Relaxed surfaces of Ge2SeS (Pmc21)

Miller indices refer to the conventional cell with roughly a = 3.7 Å, b = 4.5 Å, c = 10.8 Å. A slab's termination, or an adsorbate's site, needn't be the most stable one. Unless it was free, the lattice is the bulk crystal's, which may come from another functional.

A (001) slab (4 Ge, 2 S and 2 Se atoms), relaxed in r2SCAN+rVV10 with the first 4 atoms held:
8
Lattice="3.7029 0 0 0 4.499 0 0 0 21.9767" pbc="T T F"
S 1.851 3.423 9.311
Ge 0 0.489 9.653
Ge 1.851 1.601 12.324
Se 0 3.321 12.538
Ge 1.851 2.896 6.975
Se 0 1.172 7.178
S 1.851 1.058 14.683
Ge 0 3.984 14.987

A (010) slab (12 Ge, 6 S and 6 Se atoms), relaxed in r2SCAN+rVV10:
24
Lattice="3.7029 0 0 0 10.7479 0 0 0 28.3742" pbc="T T F"
Ge 0 4.749 7.467
Se 0 2.466 8.571
S 1.851 5.57 8.836
Ge 1.851 7.999 8.97
Ge 1.851 2.808 10.299
Se 0 7.95 10.693
S 1.851 0.453 10.819
Ge 0 5.429 11.445
Ge 0 0.111 12.381
S 1.851 5.805 12.992
Se 0 2.575 13.142
Ge 1.851 8.158 13.52
Ge 1.851 2.784 14.854
Se 0 7.949 15.232
S 1.851 0.431 15.382
Ge 0 5.485 15.994
Ge 0 0.056 16.929
S 1.851 5.827 17.555
Se 0 2.576 17.681
Ge 1.851 8.182 18.075
Ge 1.851 2.625 19.404
S 1.851 0.196 19.538
Se 0 7.84 19.803
Ge 0 10.123 20.907

A (013) slab (16 Ge, 8 S and 8 Se atoms), relaxed in r2SCAN+rVV10 with the first 11 atoms held:
32
Lattice="3.7029 0 0 0 17.2536 0 0 0 25.325" pbc="T T F"
Ge 1.851 0.767 10.657
Ge 1.851 10.138 11.25
Ge 0 14.452 11.27
Ge 0 6.82 12.062
Se 0 11.351 12.489
Se 0 2.806 12.555
S 1.851 8.257 12.77
S 1.851 16.96 12.83
Ge 1.851 4.286 13.459
Ge 0 0.717 14.072
Ge 1.851 13.658 14.052
Se 0 12.899 6.911
S 1.851 9.884 7.363
Ge 1.851 14.391 7.795
Ge 1.851 7.606 8.197
Ge 0 10.97 8.55
Se 0 16.579 9.738
Se 0 8.124 9.848
Ge 0 3.454 9.954
S 1.851 13.454 10.037
S 1.851 4.934 10.219
Ge 0 10.416 14.835
Se 0 6.281 15.263
Ge 1.851 7.932 15.314
Se 0 14.885 15.26
S 1.851 2.94 15.487
S 1.851 11.784 15.611
Ge 1.851 0.051 16.802
Ge 0 3.538 16.975
Ge 0 14.007 17.661
Se 0 1.204 18.092
S 1.851 15.438 18.333
